Relaxed structures: I4/mmm NbGa3(001) on P63/mmc Ti2AlN(0001)

5 cells of NbGa3(001) on 9 of Ti2AlN(0001), with [110] along [1-100]; the film is strained by +0.2% and −3.6% in the plane and +0.9% along its normal. The learned potential PET-MAD placed the film on the substrate, for up to three pairs of terminations. DFT then relaxed up to 6 Å on each side of the interface, with the rest of the substrate held and the rest of the film rigid, and the same atoms of each slab alone.

The interface (18 Al, 45 Ga, 18 N, 15 Nb and 36 Ti atoms), relaxed in r2SCAN+rVV10:
132
Lattice="0 5.1531 0 -13.3881 -2.5765 0 0 0 38.4" pbc="T T F"
Al -10.412 -0.862 6.764
Al -7.437 -0.862 6.764
Al -11.899 1.715 6.764
Al -8.924 1.715 6.764
Al -5.949 1.715 6.764
Al -2.974 1.715 6.764
Al 0.001 1.715 6.764
Al -4.462 4.291 6.764
Al -1.486 4.291 6.764
Ti -11.901 -1.719 8.991
Ti -10.413 0.858 8.991
Ti -7.438 0.858 8.991
Ti -4.463 0.858 8.991
Ti -1.488 0.858 8.991
Ti -8.926 3.434 8.991
Ti -5.95 3.434 8.991
Ti -2.975 3.434 8.991
Ti 0 3.434 8.991
N -11.902 0.001 10.163
N -8.927 0.001 10.163
N -5.951 0.001 10.163
N -2.976 0.001 10.163
N -0.001 0.001 10.163
N -10.414 2.577 10.163
N -7.439 2.577 10.163
N -4.464 2.577 10.163
N -1.489 2.577 10.163
Ti -10.414 -0.859 11.324
Ti -7.439 -0.859 11.324
Ti -4.464 -0.859 11.324
Ti -11.902 1.718 11.324
Ti -8.926 1.718 11.324
Ti -5.951 1.718 11.324
Ti -2.976 1.718 11.324
Ti -0.001 1.718 11.324
Ti -1.488 4.294 11.324
Al -11.9 -1.718 13.53
Al -8.925 -1.718 13.53
Al -10.413 0.859 13.53
Al -7.438 0.859 13.53
Al -4.463 0.859 13.53
Al -1.488 0.859 13.53
Al -5.95 3.435 13.53
Al -2.975 3.435 13.53
Al 0 3.435 13.53
Ti -10.415 -0.864 15.777
Ti -7.447 -0.852 15.754
Ti -13.387 -0.849 15.755
Ti -11.901 1.714 15.769
Ti -8.93 1.713 15.771
Ti -5.949 1.72 15.752
Ti -2.978 1.71 15.765
Ti -4.466 4.288 15.765
Ti -1.494 4.295 15.754
N -13.386 -2.576 16.899
N -11.91 0.003 16.941
N -8.912 0.001 16.938
N -5.934 -0.001 16.906
N -2.961 -0.007 16.922
N -10.421 2.572 16.94
N -7.455 2.576 16.901
N -4.488 2.57 16.922
N -1.508 2.577 16.916
Ti -11.908 -1.719 18.101
Ti -10.4 0.808 18.091
Ti -4.411 0.809 18.085
Ti -7.385 0.89 18.075
Ti -1.456 0.883 18.091
Ti -8.952 3.414 18.1
Ti -3.037 3.381 18.076
Ti -6.006 3.467 18.088
Ti -0.042 3.463 18.072
Ga -13.225 -0.56 20.184
Ga -7.816 -0.535 20.2
Ga -2.458 -0.46 20.238
Ga -5.211 2.091 20.223
Ga -10.533 2.139 20.28
Nb -5.143 -0.49 20.613
Nb -13.163 2.071 20.643
Nb -7.903 2.076 20.625
Nb -2.502 2.088 20.619
Nb -10.531 -0.493 20.65
Ga -6.511 0.83 22.738
Ga -3.826 0.756 22.744
Ga -3.84 3.33 22.745
Ga -6.517 3.407 22.739
Ga -1.155 3.394 22.74
Ga -11.864 -1.793 22.761
Ga -11.868 0.778 22.761
Ga -9.189 0.762 22.754
Ga -1.152 0.818 22.751
Ga -9.195 3.346 22.762
Ga -10.529 -0.498 24.932
Ga -5.173 -0.496 24.917
Ga -13.207 2.078 24.92
Ga -7.85 2.079 24.919
Ga -2.495 2.081 24.919
Nb -13.207 -0.5 25.006
Nb -7.851 -0.498 25
Nb -10.529 2.079 25.007
Nb -5.174 2.081 24.994
Nb -2.494 4.658 24.998
Ga -11.868 -1.785 27.198
Ga -11.867 0.792 27.198
Ga -9.191 0.792 27.198
Ga -6.512 0.792 27.198
Ga -3.836 0.792 27.198
Ga -1.157 0.792 27.198
Ga -9.19 3.368 27.198
Ga -6.513 3.368 27.198
Ga -3.835 3.368 27.198
Ga -1.158 3.368 27.198
Nb -10.529 -0.5 29.312
Nb -5.174 -0.5 29.312
Nb -13.207 2.077 29.312
Nb -7.851 2.077 29.312
Nb -2.496 2.077 29.312
Ga -13.207 -0.5 29.532
Ga -7.851 -0.5 29.532
Ga -10.529 2.077 29.532
Ga -5.174 2.077 29.532
Ga -2.496 4.653 29.532
Ga -11.866 -1.787 31.692
Ga -11.87 0.792 31.697
Ga -9.188 0.79 31.692
Ga -6.514 0.792 31.697
Ga -3.833 0.79 31.692
Ga -1.159 0.792 31.697
Ga -9.192 3.368 31.697
Ga -6.51 3.367 31.692
Ga -3.837 3.368 31.697
Ga -1.155 3.366 31.692

The strained slab of I4/mmm NbGa3(001) alone (45 Ga and 15 Nb atoms), relaxed in r2SCAN+rVV10:
60
Lattice="0 5.1531 0 -13.3881 -2.5765 0 0 0 25.6" pbc="T T F"
Ga -13.225 -0.499 7.118
Ga -7.861 -0.497 7.119
Ga -10.543 2.079 7.115
Ga -5.19 2.078 7.12
Ga -2.509 4.654 7.12
Nb -10.544 -0.498 7.611
Nb -5.186 -0.498 7.611
Nb -13.221 2.078 7.611
Nb -7.867 2.08 7.611
Nb -2.512 2.078 7.611
Ga -11.882 -1.786 9.671
Ga -11.882 0.79 9.675
Ga -9.206 0.792 9.671
Ga -6.527 0.792 9.674
Ga -3.849 0.791 9.672
Ga -1.171 0.791 9.674
Ga -9.204 3.369 9.675
Ga -6.528 3.368 9.672
Ga -3.849 3.367 9.675
Ga -1.172 3.368 9.671
Ga -10.544 -0.498 11.842
Ga -5.189 -0.498 11.841
Ga -13.221 2.078 11.842
Ga -7.866 2.078 11.841
Ga -2.511 2.078 11.841
Nb -13.222 -0.498 11.952
Nb -7.866 -0.499 11.952
Nb -10.544 2.078 11.952
Nb -5.188 2.078 11.952
Nb -2.511 4.655 11.952
Ga -11.883 -1.785 14.138
Ga -11.882 0.791 14.138
Ga -9.206 0.791 14.138
Ga -6.527 0.791 14.138
Ga -3.85 0.791 14.138
Ga -1.172 0.791 14.138
Ga -9.204 3.368 14.138
Ga -6.528 3.368 14.138
Ga -3.849 3.368 14.138
Ga -1.173 3.368 14.138
Nb -10.544 -0.5 16.252
Nb -5.189 -0.5 16.252
Nb -13.222 2.076 16.252
Nb -7.866 2.076 16.252
Nb -2.511 2.076 16.252
Ga -13.222 -0.5 16.472
Ga -7.866 -0.5 16.472
Ga -10.544 2.076 16.472
Ga -5.189 2.076 16.472
Ga -2.511 4.653 16.472
Ga -11.88 -1.787 18.632
Ga -11.884 0.791 18.636
Ga -9.203 0.79 18.632
Ga -6.529 0.791 18.636
Ga -3.847 0.79 18.632
Ga -1.174 0.791 18.636
Ga -9.207 3.368 18.636
Ga -6.525 3.366 18.632
Ga -3.852 3.368 18.636
Ga -1.17 3.366 18.632

The interface (18 Al, 45 Ga, 18 N, 15 Nb and 36 Ti atoms), relaxed in r2SCAN+rVV10:
132
Lattice="0 5.1531 0 -13.3881 -2.5765 0 0 0 38.4" pbc="T T F"
Al -10.412 -0.862 6.846
Al -7.437 -0.862 6.846
Al -11.899 1.715 6.846
Al -8.924 1.715 6.846
Al -5.949 1.715 6.846
Al -2.974 1.715 6.846
Al 0.001 1.715 6.846
Al -4.462 4.291 6.846
Al -1.486 4.291 6.846
Ti -11.901 -1.719 9.073
Ti -10.413 0.858 9.073
Ti -7.438 0.858 9.073
Ti -4.463 0.858 9.073
Ti -1.488 0.858 9.073
Ti -8.926 3.434 9.073
Ti -5.95 3.434 9.073
Ti -2.975 3.434 9.073
Ti 0 3.434 9.073
N -11.902 0.001 10.245
N -8.927 0.001 10.245
N -5.951 0.001 10.245
N -2.976 0.001 10.245
N -0.001 0.001 10.245
N -10.414 2.577 10.245
N -7.439 2.577 10.245
N -4.464 2.577 10.245
N -1.489 2.577 10.245
Ti -10.414 -0.859 11.406
Ti -7.439 -0.859 11.406
Ti -4.464 -0.859 11.406
Ti -11.902 1.718 11.406
Ti -8.926 1.718 11.406
Ti -5.951 1.718 11.406
Ti -2.976 1.718 11.406
Ti -0.001 1.718 11.406
Ti -1.488 4.294 11.406
Al -11.9 -1.718 13.612
Al -8.925 -1.718 13.612
Al -10.413 0.859 13.612
Al -7.438 0.859 13.612
Al -4.463 0.859 13.612
Al -1.488 0.859 13.612
Al -5.95 3.435 13.612
Al -2.975 3.435 13.612
Al 0 3.435 13.612
Ti -10.41 -0.86 15.845
Ti -7.436 -0.863 15.85
Ti -13.386 -0.849 15.838
Ti -11.903 1.713 15.849
Ti -8.929 1.716 15.846
Ti -5.953 1.728 15.837
Ti -2.976 1.726 15.834
Ti -4.466 4.287 15.85
Ti -1.485 4.287 15.85
N -11.917 0.002 16.999
N -8.944 -0.002 17.018
N -5.963 -0.012 17.014
N -2.977 -0.003 17.019
N -13.377 2.565 17.015
N -10.397 2.574 17.018
N -7.422 2.579 16.999
N -4.457 2.584 16.997
N -1.495 2.585 16.996
Ti -11.88 -1.717 18.137
Ti -7.463 0.86 18.14
Ti -4.491 0.859 18.107
Ti -1.465 0.859 18.105
Ti -10.473 0.85 18.19
Ti -8.868 3.426 18.188
Ti -2.976 3.417 18.231
Ti -5.918 3.417 18.256
Ti -0.034 3.418 18.258
Ga -12.375 -0.501 20.417
Ga -9.739 -0.534 20.394
Ga -7.074 -0.51 20.384
Ga -4.295 -0.492 20.372
Ga -9.588 2.042 20.394
Ga -12.252 2.067 20.384
Ga -6.95 2.074 20.417
Ga -4.261 2.098 20.406
Ga -1.677 2.098 20.406
Ga -1.645 4.661 20.37
Ga -10.97 0.79 22.539
Ga -8.356 3.367 22.541
Ga -2.97 3.378 22.509
Nb -11.031 -1.786 22.604
Nb -8.294 0.791 22.604
Ga -5.629 0.798 22.562
Nb -2.969 0.8 22.62
Ga -0.309 0.797 22.561
Nb -5.67 3.377 22.561
Nb -0.269 3.376 22.56
Ga -12.343 -0.497 24.804
Ga -9.664 -0.493 24.807
Ga -6.984 -0.497 24.803
Ga -4.306 -0.491 24.804
Ga -12.342 2.08 24.803
Ga -9.662 2.083 24.808
Ga -6.983 2.08 24.804
Ga -4.308 2.086 24.805
Ga -1.63 2.086 24.805
Ga -1.632 4.662 24.804
Nb -11.002 0.796 26.946
Nb -5.647 0.796 26.946
Nb -0.291 0.796 26.946
Nb -8.324 3.372 26.946
Nb -2.969 3.372 26.946
Ga -11.002 -1.781 27.1
Ga -8.325 0.795 27.1
Ga -2.969 0.795 27.1
Ga -5.647 3.372 27.1
Ga -0.292 3.372 27.1
Ga -12.338 -0.49 29.235
Ga -9.662 -0.492 29.236
Ga -6.983 -0.491 29.235
Ga -4.307 -0.492 29.236
Ga -12.34 2.085 29.236
Ga -9.661 2.086 29.235
Ga -6.985 2.085 29.236
Ga -4.306 2.086 29.235
Ga -1.63 2.085 29.236
Ga -1.628 4.663 29.235
Nb -10.999 -1.781 31.278
Nb -8.322 0.795 31.278
Nb -2.967 0.795 31.278
Nb -5.644 3.372 31.278
Nb -0.289 3.372 31.278
Ga -10.996 0.792 31.67
Ga -5.641 0.792 31.67
Ga -0.286 0.792 31.67
Ga -8.319 3.369 31.67
Ga -2.964 3.369 31.67

The strained slab of I4/mmm NbGa3(001) alone (45 Ga and 15 Nb atoms), relaxed in r2SCAN+rVV10:
60
Lattice="0 5.1531 0 -13.3881 -2.5765 0 0 0 25.6" pbc="T T F"
Ga -12.35 -0.487 7.192
Ga -9.649 -0.473 7.2
Ga -6.992 -0.484 7.211
Ga -4.297 -0.477 7.168
Ga -12.357 2.088 7.166
Ga -9.662 2.094 7.213
Ga -7.004 2.083 7.202
Ga -4.303 2.097 7.191
Ga -1.632 2.094 7.255
Ga -1.633 4.67 7.263
Ga -11.007 0.806 9.312
Ga -5.647 0.805 9.313
Ga -8.327 3.382 9.334
Ga -0.285 0.806 9.351
Ga -2.98 3.381 9.35
Nb -11.002 -1.771 9.52
Nb -2.969 0.804 9.542
Nb -5.651 3.381 9.519
Nb -0.296 3.382 9.543
Nb -8.327 0.806 9.556
Ga -12.341 -0.482 11.704
Ga -9.665 -0.482 11.7
Ga -6.988 -0.483 11.703
Ga -4.312 -0.482 11.701
Ga -12.341 2.093 11.701
Ga -9.665 2.094 11.703
Ga -6.988 2.093 11.701
Ga -4.312 2.093 11.704
Ga -1.632 2.094 11.706
Ga -1.633 4.67 11.708
Nb -11.004 0.805 13.871
Nb -5.649 0.805 13.871
Nb -0.294 0.805 13.871
Nb -8.327 3.382 13.871
Nb -2.971 3.382 13.871
Ga -11.004 -1.772 14.025
Ga -8.327 0.805 14.025
Ga -2.971 0.805 14.025
Ga -5.649 3.382 14.025
Ga -0.294 3.381 14.025
Ga -12.341 -0.481 16.159
Ga -9.665 -0.482 16.161
Ga -6.986 -0.481 16.159
Ga -4.309 -0.482 16.161
Ga -12.342 2.094 16.161
Ga -9.663 2.096 16.159
Ga -6.987 2.094 16.161
Ga -4.308 2.096 16.159
Ga -1.632 2.094 16.161
Ga -1.63 4.672 16.159
Nb -11.002 -1.772 18.203
Nb -8.324 0.805 18.203
Nb -2.969 0.805 18.203
Nb -5.646 3.381 18.203
Nb -0.291 3.381 18.203
Ga -10.999 0.802 18.595
Ga -5.644 0.802 18.595
Ga -0.288 0.802 18.595
Ga -8.321 3.379 18.595
Ga -2.966 3.379 18.595
